Relaxed structures: AuIn2 with Co on 3 of 7 Au sites and Sb on 7 of 14 In sites

The cell and atoms relaxed within their starting symmetry. The learned potential PET-MAD chose the sites of any additives.

The crystal (Au4Co3In7Sb7), relaxed in r2SCAN:
21
Lattice="7.7303 -0.0377 -0.0452 -1.3253 8.1319 -0.0341 -1.3255 -1.6589 7.5993" pbc="T T T"
Au -1.289 8.099 0.075
In 1.29 7.066 0.222
Sb 6.482 5.138 0.635
Co 1.197 4.291 0.902
In 3.771 3.363 1.141
In 1.255 1.779 1.971
Au 3.847 0.657 2.143
Sb 6.576 -0.109 2.621
Sb 2.419 5.765 2.699
Au 5.145 5.098 3.171
In 0.02 4.016 3.429
Sb 5.195 2.399 4.13
Co -0.071 1.486 4.492
Sb 2.402 0.55 4.683
In -1.372 6.81 5.168
Au 1.225 5.806 5.315
In 3.819 4.756 5.723
Sb 1.22 2.971 6.233
Co 3.841 2.052 6.404
Sb -1.322 1.108 6.772
In 3.818 -0.615 7.237
